Relaxed structures from a DFT study of Cd on Zn's site at the coherent twin boundary on (111) in ZnSe (F-43m)

They can include metastable forms and reference structures, such as a clean host or a free molecule. Learned potentials proposed many of the starting structures, and made any amorphous part.

A guest at one site (CdSe120Zn119), relaxed in r2SCAN:
240
Lattice="12.0207 -6.9402 0 0 13.8803 0 0 0 32.7394" pbc="T T T"
Se 6.004 -3.467 2.437
Se 9.997 -3.458 2.412
Se 0.002 0.001 2.434
Se 4.006 0.001 2.434
Se 8.008 0.004 2.437
Se 2.004 3.468 2.434
Se 6.031 3.482 2.412
Se 10.024 3.473 2.436
Se 0 6.933 2.437
Se 4.008 6.933 2.437
Se 8.02 6.944 2.437
Se 2.004 10.386 2.412
Zn 11.998 -4.614 3.217
Zn 4.03 2.326 3.217
Zn 2.004 12.697 3.217
Zn 8.008 -4.623 3.252
Zn 6.007 -1.155 3.259
Zn 10.011 -1.154 3.252
Zn 8.02 2.317 3.252
Zn 2.004 5.779 3.259
Zn 6.017 5.787 3.252
Zn 10.021 5.785 3.259
Zn 0 9.246 3.252
Zn 4.007 9.246 3.252
Se 11.895 -4.554 5.657
Se 6.004 -1.153 5.715
Se 9.995 -1.141 5.706
Se 8.04 2.324 5.706
Se 12.018 2.285 5.706
Se 4.134 2.386 5.657
Se 2.004 5.775 5.715
Se 6.033 5.799 5.706
Se 10.025 5.787 5.715
Se 4.01 9.226 5.707
Se 7.989 9.265 5.706
Se 2.004 12.578 5.657
Zn 8.006 -2.309 6.538
Zn 11.996 -2.279 6.538
Cd 2.004 1.156 6.542
Zn 6.053 1.161 6.537
Zn 10.018 1.157 6.542
Zn 8.023 4.631 6.538
Zn 12.004 4.587 6.538
Zn 4.033 4.661 6.538
Zn 2.004 8.087 6.538
Zn 6.011 8.096 6.542
Zn 9.975 8.101 6.538
Zn 4.024 11.528 6.537
Se 10.016 -5.782 8.998
Se 8.013 -2.313 8.998
Se 12.019 -2.313 8.998
Se 6.013 1.158 8.998
Se 10.018 1.156 9.001
Se 4.01 4.627 8.998
Se 8.015 4.627 8.998
Se 2.004 8.095 8.998
Se 6.011 8.097 9.001
Se 0.001 11.564 8.998
Se 4.007 11.564 8.998
Se 2.004 1.157 9.157
Zn 8.013 -4.626 9.821
Zn 6.01 -1.156 9.819
Zn 10.016 -1.156 9.821
Zn 8.015 2.314 9.821
Zn 2.004 5.782 9.819
Zn 6.012 5.784 9.821
Zn 10.018 5.784 9.819
Zn 0.001 9.252 9.82
Zn 4.007 9.252 9.821
Zn 11.997 -4.613 9.856
Zn 4.031 2.327 9.856
Zn 2.004 12.696 9.856
Se 8.012 -4.624 12.274
Se 12.008 -4.619 12.303
Se 6.009 -1.156 12.272
Se 10.014 -1.156 12.274
Se 4.02 2.321 12.303
Se 8.016 2.316 12.274
Se 2.004 5.782 12.272
Se 6.014 5.784 12.274
Se 10.019 5.784 12.272
Se 0.001 9.25 12.274
Se 4.006 9.25 12.274
Se 2.004 12.709 12.303
Zn 6.008 -3.469 13.09
Zn 10.005 -3.463 13.107
Zn 4.009 -0.001 13.098
Zn 8.012 0.002 13.09
Zn 2.004 3.472 13.098
Zn 6.023 3.477 13.107
Zn 10.021 3.471 13.09
Zn -0.001 6.937 13.09
Zn 4.008 6.937 13.09
Zn 8.016 6.942 13.09
Zn 2.004 10.396 13.107
Zn -0.001 13.879 13.098
Se 6.009 -3.47 15.544
Se 8.013 0.001 15.544
Se 10.019 3.471 15.544
Se 0 6.939 15.544
Se 4.008 6.939 15.544
Se 8.015 6.941 15.544
Se 10.012 -3.467 15.556
Se -0.001 -0.001 15.551
Se 4.008 0 15.551
Se 2.004 3.471 15.551
Se 6.016 3.473 15.556
Se 2.004 10.404 15.556
Zn 10.016 -5.783 16.365
Zn 4.007 -2.314 16.365
Zn 8.009 -2.31 16.366
Zn 2.004 1.157 16.364
Zn 6.012 1.157 16.365
Zn 10.017 1.157 16.36
Zn -0.001 4.627 16.365
Zn 4.008 4.627 16.365
Zn 8.019 4.63 16.366
Zn 2.004 8.091 16.366
Zn 6.011 8.097 16.36
Zn 0 11.566 16.365
Se 10.017 -5.783 18.817
Se 4.007 -2.314 18.817
Se 8.012 -2.312 18.818
Se 2.004 1.157 18.817
Se 6.011 1.157 18.817
Se 10.017 1.157 18.813
Se 0 4.627 18.817
Se 4.007 4.627 18.817
Se 8.016 4.628 18.818
Se 2.004 8.095 18.818
Se 6.011 8.097 18.813
Se 0 11.566 18.817
Zn 8.013 -4.626 19.631
Zn 2.004 -1.157 19.632
Zn 6.009 -1.156 19.634
Zn 10.017 -1.156 19.631
Zn 0 2.314 19.632
Zn 4.007 2.314 19.632
Zn 8.015 2.314 19.631
Zn 2.004 5.782 19.634
Zn 6.011 5.784 19.631
Zn 10.019 5.784 19.634
Zn 0 9.253 19.631
Zn 4.007 9.253 19.631
Se 8.014 -4.626 22.084
Se 2.004 -1.157 22.084
Se 6.01 -1.156 22.086
Se 10.017 -1.156 22.084
Se 0 2.314 22.084
Se 4.007 2.314 22.084
Se 8.014 2.314 22.084
Se 2.004 5.783 22.086
Se 6.011 5.784 22.084
Se 10.018 5.784 22.086
Se 0 9.253 22.084
Se 4.007 9.253 22.084
Zn 6.01 -3.47 22.906
Zn 10.017 -3.47 22.906
Zn 0.001 0 22.905
Zn 4.006 0 22.905
Zn 8.014 0.001 22.906
Zn 2.004 3.469 22.905
Zn 6.011 3.47 22.906
Zn 10.018 3.47 22.906
Zn 0 6.94 22.906
Zn 4.007 6.94 22.906
Zn 8.014 6.941 22.906
Zn 2.004 10.41 22.906
Se 6.01 -3.47 25.364
Se 10.017 -3.47 25.364
Se 0.001 0.001 25.363
Se 4.006 0.001 25.363
Se 8.014 0 25.364
Se 2.004 3.469 25.363
Se 6.011 3.47 25.364
Se 10.017 3.47 25.364
Se 0 6.94 25.364
Se 4.007 6.94 25.364
Se 8.014 6.941 25.364
Se 2.004 10.41 25.364
Zn 8.014 -4.627 26.182
Zn 2.004 -1.157 26.182
Zn 6.01 -1.156 26.179
Zn 10.017 -1.156 26.182
Zn 0 2.314 26.182
Zn 4.007 2.314 26.182
Zn 8.014 2.313 26.182
Zn 2.004 5.783 26.179
Zn 6.011 5.784 26.182
Zn 10.018 5.784 26.179
Zn 0 9.253 26.182
Zn 4.007 9.253 26.182
Se 8.013 -4.627 28.634
Se 2.004 -1.156 28.633
Se 6.008 -1.156 28.63
Se 10.017 -1.156 28.634
Se 0 2.313 28.633
Se 4.007 2.313 28.633
Se 8.015 2.314 28.634
Se 2.003 5.781 28.63
Se 6.011 5.784 28.634
Se 10.019 5.785 28.63
Se 0 9.253 28.634
Se 4.007 9.253 28.634
Zn 10.017 -5.784 29.448
Zn 4.007 -2.313 29.448
Zn 8.011 -2.312 29.445
Zn 6.011 1.157 29.448
Zn 0 4.627 29.448
Zn 4.007 4.627 29.448
Zn 8.017 4.629 29.446
Zn 2.004 8.093 29.446
Zn 0 11.567 29.448
Zn 2.004 1.157 29.45
Zn 10.017 1.157 29.453
Zn 6.01 8.097 29.453
Se 10.018 -5.782 31.9
Se 4.006 -2.314 31.9
Se 8.005 -2.308 31.897
Se 2.004 1.157 31.903
Se 6.01 1.158 31.9
Se 10.017 1.157 31.907
Se -0.001 4.626 31.9
Se 4.008 4.626 31.9
Se 8.023 4.632 31.897
Se 2.004 8.086 31.897
Se 6.01 8.097 31.907
Se 0.001 11.567 31.9
Zn 6.007 -3.469 32.722
Zn 10.008 -3.465 32.703
Zn 0 0 32.719
Zn 4.008 0 32.72
Zn 8.011 0.002 32.722
Zn 2.004 3.471 32.719
Zn 6.02 3.475 32.704
Zn 10.021 3.471 32.722
Zn -0.001 6.937 32.722
Zn 4.008 6.937 32.722
Zn 8.016 6.943 32.722
Zn 2.004 10.399 32.704

A guest at one site (CdSe120Zn119), relaxed in r2SCAN:
240
Lattice="12.0207 -6.9402 0 0 13.8803 0 0 0 32.7394" pbc="T T T"
Se 10.014 -3.467 2.43
Se 0.001 0 2.434
Se 4.007 0.002 2.438
Se 8.013 0 2.434
Se 12.016 0.001 2.43
Se 2.006 3.469 2.438
Se 6.008 3.469 2.438
Se 10.021 3.473 2.43
Se 4.007 6.939 2.434
Se 8.019 6.942 2.43
Se 2.005 10.405 2.43
Se 6.009 10.405 2.43
Zn 8.014 -4.627 3.249
Zn 12.016 -4.623 3.243
Zn 6.01 -1.163 3.243
Zn 8.019 2.317 3.243
Zn 1.998 5.786 3.243
Zn 6.016 5.786 3.243
Zn 0 9.253 3.249
Zn 2.004 12.717 3.243
Zn 10.015 -1.156 3.253
Zn 4.007 2.313 3.269
Zn 10.019 5.784 3.253
Zn 4.007 9.251 3.253
Se 8.014 -4.627 5.702
Se 12.008 -4.621 5.693
Se 6.011 -1.171 5.693
Se 10.015 -1.156 5.707
Se 4.007 2.313 5.727
Se 8.027 2.32 5.693
Se 1.992 5.791 5.693
Se 6.023 5.791 5.693
Se 10.02 5.784 5.707
Se 0 9.253 5.702
Se 4.007 9.251 5.707
Se 2.003 12.709 5.693
Zn 8.015 -2.317 6.53
Zn 12.019 -2.313 6.531
Zn 1.981 1.143 6.496
Zn 6.033 1.143 6.496
Zn 10.021 1.157 6.53
Zn 8.016 4.628 6.53
Zn 4.007 4.653 6.496
Zn 2.002 8.099 6.53
Zn 6.013 8.099 6.53
Zn 10.014 8.097 6.53
Zn -0.001 11.563 6.53
Zn 4.007 11.564 6.53
Se 1.874 1.081 8.941
Se 6.14 1.081 8.941
Se 4.007 4.776 8.941
Se 4.007 -2.309 8.992
Se 8.034 -2.331 8.99
Se 10.043 1.147 8.99
Se 0.005 4.624 8.992
Se 8.009 4.624 8.992
Se 12.001 4.609 8.99
Se 1.999 8.123 8.99
Se 6.016 8.123 8.99
Se 9.992 8.087 8.99
Zn 8.014 -4.627 9.823
Zn 11.979 -4.628 9.817
Zn 6.032 -1.194 9.817
Zn 10.023 -1.161 9.815
Cd 4.007 2.313 9.815
Zn 8.056 2.313 9.817
Zn 1.983 5.82 9.817
Zn 6.031 5.82 9.817
Zn 10.012 5.779 9.815
Zn 0 9.253 9.823
Zn 4.007 9.26 9.815
Zn 1.982 12.687 9.817
Se 8.014 -4.627 12.275
Se 12.019 -4.625 12.271
Se 6.009 -1.16 12.271
Se 10.017 -1.157 12.269
Se 8.016 2.315 12.271
Se 2.001 5.783 12.271
Se 6.013 5.783 12.271
Se 10.018 5.783 12.269
Se 0 9.253 12.275
Se 4.007 9.252 12.269
Se 2.005 12.721 12.271
Se 4.007 2.313 12.428
Zn 10.016 -3.469 13.092
Zn 0.001 0 13.088
Zn 4.007 -0.027 13.128
Zn 8.013 0 13.088
Zn 12.019 0 13.092
Zn 1.98 3.483 13.128
Zn 6.034 3.483 13.128
Zn 10.018 3.471 13.092
Zn 4.007 6.939 13.088
Zn 8.016 6.94 13.092
Zn 2.004 10.408 13.092
Zn 6.01 10.408 13.092
Se 10.015 -3.468 15.546
Se 0.001 0 15.542
Se 8.013 0 15.542
Se 12.017 0 15.546
Se 10.02 3.472 15.546
Se 4.007 6.938 15.542
Se 8.017 6.94 15.546
Se 2.005 10.407 15.546
Se 6.009 10.407 15.546
Se 4.007 -0.015 15.576
Se 1.991 3.477 15.576
Se 6.023 3.477 15.576
Zn 10.02 -5.782 16.362
Zn 8.011 -2.313 16.362
Zn 12.009 -2.307 16.379
Zn 2.002 1.155 16.37
Zn 6.012 1.155 16.37
Zn 10.015 1.159 16.362
Zn 4.007 4.629 16.37
Zn 8.026 4.633 16.379
Zn 2.003 8.093 16.362
Zn 6.011 8.093 16.362
Zn 0.003 11.568 16.362
Zn 4.007 11.553 16.379
Se 10.018 -5.782 18.816
Se 8.012 -2.313 18.816
Se 12.016 -2.31 18.828
Se 2.002 1.156 18.823
Se 6.012 1.156 18.823
Se 10.016 1.158 18.816
Se 4.007 4.628 18.823
Se 8.019 4.63 18.828
Se 2.003 8.095 18.816
Se 6.011 8.095 18.816
Se 0.002 11.567 18.816
Se 4.007 11.561 18.828
Zn 8.014 -4.627 19.632
Zn 2.003 -1.158 19.637
Zn 6.01 -1.158 19.637
Zn 10.012 -1.154 19.638
Zn -0.001 2.314 19.637
Zn 4.007 2.313 19.636
Zn 8.015 2.314 19.637
Zn 2.003 5.784 19.637
Zn 6.011 5.784 19.637
Zn 10.023 5.787 19.638
Zn 4.007 9.247 19.638
Zn 0 9.253 19.632
Se 8.014 -4.627 22.085
Se 2.003 -1.157 22.089
Se 6.01 -1.157 22.089
Se 10.015 -1.155 22.089
Se -0.001 2.314 22.089
Se 4.007 2.313 22.088
Se 8.014 2.314 22.089
Se 2.003 5.784 22.089
Se 6.011 5.784 22.089
Se 10.019 5.785 22.089
Se 0 9.254 22.085
Se 4.007 9.251 22.089
Zn 6.01 -3.471 22.909
Zn 10.016 -3.47 22.909
Zn 0.001 0.001 22.911
Zn 4.007 0 22.909
Zn 8.012 0.001 22.911
Zn 2.003 3.47 22.909
Zn 6.01 3.47 22.909
Zn 10.018 3.471 22.909
Zn -0.001 6.941 22.909
Zn 4.007 6.939 22.911
Zn 8.014 6.941 22.909
Zn 2.003 10.409 22.909
Se 6.01 -3.47 25.367
Se 10.017 -3.47 25.367
Se 0 0 25.369
Se 4.007 0 25.367
Se 8.013 0 25.369
Se 2.003 3.47 25.367
Se 6.01 3.47 25.367
Se 10.017 3.47 25.367
Se 0 6.941 25.367
Se 4.007 6.94 25.369
Se 8.014 6.941 25.367
Se 2.003 10.41 25.367
Zn 8.014 -4.627 26.185
Zn 2.004 -1.157 26.185
Zn 6.01 -1.157 26.185
Zn 10.017 -1.157 26.185
Zn 0 2.314 26.185
Zn 4.007 2.314 26.185
Zn 8.014 2.314 26.185
Zn 2.003 5.783 26.185
Zn 6.011 5.783 26.185
Zn 10.017 5.784 26.185
Zn 0 9.254 26.185
Zn 4.007 9.254 26.185
Se 8.014 -4.627 28.636
Se 2.004 -1.156 28.636
Se 6.01 -1.156 28.636
Se 10.018 -1.157 28.636
Se 0 2.314 28.636
Se 4.007 2.314 28.637
Se 8.013 2.314 28.636
Se 2.003 5.783 28.636
Se 6.01 5.783 28.636
Se 10.017 5.783 28.636
Se 0 9.254 28.636
Se 4.007 9.254 28.636
Zn 10.018 -5.783 29.451
Zn 4.007 -2.313 29.453
Zn 8.014 -2.313 29.451
Zn 2.004 1.157 29.453
Zn 6.01 1.157 29.453
Zn 10.017 1.157 29.451
Zn 0.001 4.627 29.453
Zn 4.007 4.627 29.453
Zn 8.013 4.627 29.453
Zn 2.004 8.097 29.451
Zn 6.01 8.097 29.451
Zn 0 11.567 29.451
Se 10.018 -5.783 31.903
Se 4.007 -2.312 31.906
Se 8.013 -2.313 31.903
Se 2.004 1.157 31.906
Se 6.01 1.157 31.906
Se 10.016 1.158 31.903
Se 0.001 4.626 31.906
Se 4.007 4.627 31.906
Se 8.013 4.626 31.906
Se 2.003 8.095 31.903
Se 6.011 8.096 31.903
Se 0.001 11.567 31.903
Zn 10.016 -3.469 32.718
Zn 0 0 32.721
Zn 4.007 0.002 32.724
Zn 8.014 0 32.721
Zn 12.019 0 32.718
Zn 2.005 3.469 32.724
Zn 6.009 3.469 32.724
Zn 10.019 3.471 32.718
Zn 4.007 6.94 32.721
Zn 8.016 6.941 32.718
Zn 2.004 10.408 32.718
Zn 6.01 10.408 32.718

A guest at one site (CdSe120Zn119), relaxed in r2SCAN:
240
Lattice="12.0207 -6.9402 0 0 13.8803 0 0 0 32.7394" pbc="T T T"
Se 9.993 -3.46 2.435
Se 4.007 -0.148 2.384
Se 0.005 0.003 2.441
Se 8.01 0.003 2.442
Se 12 0.016 2.436
Se 1.876 3.544 2.384
Se 6.138 3.544 2.384
Se 10.042 3.48 2.435
Se 4.007 6.935 2.442
Se 8.035 6.956 2.436
Se 2.001 10.384 2.435
Se 6.014 10.384 2.436
Zn 8.014 -4.627 3.264
Zn 11.979 -4.625 3.261
Zn 6.031 -1.194 3.261
Zn 10.011 -1.153 3.262
Cd 4.007 2.313 3.255
Zn 8.056 2.315 3.261
Zn 1.982 5.819 3.261
Zn 6.033 5.819 3.261
Zn 10.024 5.787 3.262
Zn 4.007 9.246 3.262
Zn 0 9.254 3.264
Zn 1.984 12.686 3.261
Se 8.014 -4.627 5.717
Se 2.003 -1.157 5.716
Se 6.012 -1.157 5.716
Se 10.018 -1.157 5.717
Se -0.001 2.312 5.716
Se 8.015 2.312 5.716
Se 2.004 5.785 5.716
Se 6.011 5.785 5.716
Se 10.017 5.783 5.716
Se 0 9.254 5.717
Se 4.007 9.254 5.717
Se 4.007 2.313 5.868
Zn 10.017 -5.783 6.541
Zn 4.007 -2.313 6.541
Zn 8.015 -2.314 6.542
Zn 10.019 1.157 6.541
Zn 0.001 4.627 6.541
Zn 8.014 4.627 6.541
Zn 2.003 8.097 6.541
Zn 6.012 8.097 6.541
Zn 0 11.566 6.541
Zn 1.982 1.144 6.576
Zn 6.033 1.144 6.576
Zn 4.007 4.653 6.576
Se 10.016 -5.784 9.001
Se 4.007 -2.312 9.002
Se 8.015 -2.314 9.001
Se 1.993 1.151 9.03
Se 6.021 1.151 9.03
Se 10.019 1.156 9.001
Se 0.001 4.626 9.002
Se 4.007 4.639 9.03
Se 8.013 4.626 9.002
Se 2.003 8.099 9.001
Se 6.011 8.099 9.001
Se -0.001 11.566 9.001
Zn 8.014 -4.627 9.821
Zn 12.012 -4.625 9.831
Zn 6.013 -1.165 9.831
Zn 10.018 -1.157 9.82
Zn 4.007 2.313 9.821
Zn 8.023 2.316 9.831
Zn 1.998 5.79 9.831
Zn 6.017 5.79 9.831
Zn 10.017 5.783 9.82
Zn 0 9.254 9.821
Zn 4.007 9.254 9.82
Zn 2.001 12.715 9.831
Se 8.014 -4.627 12.273
Se 12.018 -4.625 12.281
Se 6.011 -1.16 12.281
Se 10.017 -1.156 12.273
Se 4.007 2.313 12.276
Se 8.017 2.315 12.281
Se 2.001 5.785 12.281
Se 6.014 5.785 12.281
Se 10.018 5.784 12.273
Se 0 9.254 12.273
Se 4.007 9.253 12.273
Se 2.004 12.72 12.281
Zn 10.014 -3.468 13.094
Zn 0 0 13.092
Zn 4.007 0 13.093
Zn 8.014 0 13.092
Zn 12.018 0.002 13.094
Zn 2.004 3.47 13.093
Zn 6.01 3.47 13.093
Zn 10.021 3.472 13.094
Zn 4.007 6.94 13.092
Zn 8.017 6.942 13.094
Zn 2.004 10.407 13.094
Zn 6.01 10.407 13.094
Se 6.011 -3.471 15.546
Se 10.016 -3.469 15.546
Se 0 0 15.545
Se 4.007 0 15.545
Se 8.014 0 15.545
Se 2.004 3.47 15.545
Se 6.011 3.47 15.545
Se 10.019 3.471 15.546
Se -0.001 6.941 15.546
Se 4.007 6.94 15.545
Se 8.015 6.941 15.546
Se 2.004 10.409 15.546
Zn 10.018 -5.783 16.361
Zn 4.007 -2.314 16.36
Zn 8.013 -2.313 16.361
Zn 2.004 1.157 16.361
Zn 6.011 1.157 16.361
Zn 10.017 1.157 16.361
Zn 0 4.627 16.36
Zn 4.007 4.627 16.361
Zn 8.014 4.627 16.36
Zn 2.004 8.096 16.361
Zn 6.011 8.096 16.361
Zn 0.001 11.567 16.361
Se 10.018 -5.783 18.814
Se 4.007 -2.314 18.812
Se 8.014 -2.313 18.814
Se 2.004 1.157 18.813
Se 6.011 1.157 18.813
Se 10.017 1.157 18.814
Se 0 4.627 18.812
Se 4.007 4.627 18.813
Se 8.014 4.627 18.812
Se 2.004 8.097 18.814
Se 6.011 8.097 18.814
Se 0 11.567 18.814
Zn 8.014 -4.627 19.629
Zn 2.004 -1.157 19.628
Zn 6.01 -1.157 19.628
Zn 10.017 -1.157 19.629
Zn 0 2.314 19.628
Zn 4.007 2.313 19.628
Zn 8.014 2.314 19.628
Zn 2.003 5.783 19.628
Zn 6.011 5.783 19.628
Zn 10.017 5.783 19.629
Zn 0 9.254 19.629
Zn 4.007 9.254 19.629
Se 8.014 -4.627 22.081
Se 2.004 -1.157 22.08
Se 6.01 -1.157 22.08
Se 10.017 -1.157 22.081
Se 0 2.314 22.08
Se 4.007 2.313 22.08
Se 8.014 2.314 22.08
Se 2.003 5.783 22.08
Se 6.011 5.783 22.08
Se 10.017 5.783 22.081
Se 0 9.254 22.081
Se 4.007 9.254 22.081
Zn 6.011 -3.47 22.903
Zn 10.017 -3.47 22.903
Zn 0.001 0 22.899
Zn 4.007 0 22.902
Zn 8.013 0 22.899
Zn 2.004 3.47 22.902
Zn 6.01 3.47 22.902
Zn 10.018 3.47 22.903
Zn 0 6.941 22.903
Zn 4.007 6.939 22.899
Zn 8.014 6.941 22.903
Zn 2.003 10.41 22.903
Se 6.011 -3.471 25.361
Se 10.017 -3.47 25.361
Se 0.002 0.001 25.357
Se 4.007 0 25.36
Se 8.012 0.001 25.357
Se 2.004 3.47 25.36
Se 6.01 3.47 25.36
Se 10.018 3.47 25.361
Se 0 6.941 25.361
Se 4.007 6.938 25.357
Se 8.014 6.941 25.361
Se 2.003 10.41 25.361
Zn 8.014 -4.627 26.181
Zn 2.003 -1.157 26.177
Zn 6.011 -1.157 26.177
Zn 10.014 -1.155 26.174
Zn 0 2.313 26.177
Zn 4.007 2.313 26.179
Zn 8.014 2.313 26.177
Zn 2.004 5.784 26.177
Zn 6.01 5.784 26.177
Zn 10.021 5.785 26.174
Zn 4.007 9.25 26.174
Zn 0 9.254 26.181
Se 8.014 -4.627 28.634
Se 2.005 -1.157 28.628
Se 6.009 -1.157 28.628
Se 10.008 -1.152 28.625
Se 0.001 2.315 28.628
Se 4.007 2.313 28.631
Se 8.013 2.315 28.628
Se 2.003 5.782 28.628
Se 6.011 5.782 28.628
Se 10.026 5.789 28.625
Se 4.007 9.243 28.625
Se 0 9.253 28.634
Zn 10.02 -5.781 29.45
Zn 8.01 -2.313 29.449
Zn 12.011 -2.308 29.431
Zn 2.003 1.156 29.447
Zn 6.011 1.156 29.447
Zn 10.015 1.159 29.45
Zn 4.007 4.627 29.447
Zn 8.024 4.632 29.431
Zn 2.002 8.094 29.45
Zn 6.012 8.093 29.45
Zn 0.003 11.568 29.45
Zn 4.007 11.556 29.431
Se 10.023 -5.779 31.904
Se 8.007 -2.311 31.904
Se 11.999 -2.301 31.879
Se 2.005 1.157 31.901
Se 6.009 1.158 31.901
Se 10.012 1.161 31.904
Se 4.007 4.625 31.901
Se 8.035 4.639 31.879
Se 2.003 8.09 31.904
Se 6.012 8.09 31.904
Se 4.007 11.542 31.879
Se 0.007 11.569 31.904
Zn 10.011 -3.466 32.72
Zn 0.003 0.002 32.725
Zn 4.007 -0.027 32.684
Zn 8.011 0.002 32.725
Zn 12.014 0.003 32.72
Zn 1.98 3.483 32.684
Zn 6.034 3.484 32.684
Zn 10.023 3.474 32.72
Zn 4.007 6.937 32.725
Zn 8.02 6.943 32.72
Zn 2.004 10.403 32.72
Zn 6.01 10.403 32.72
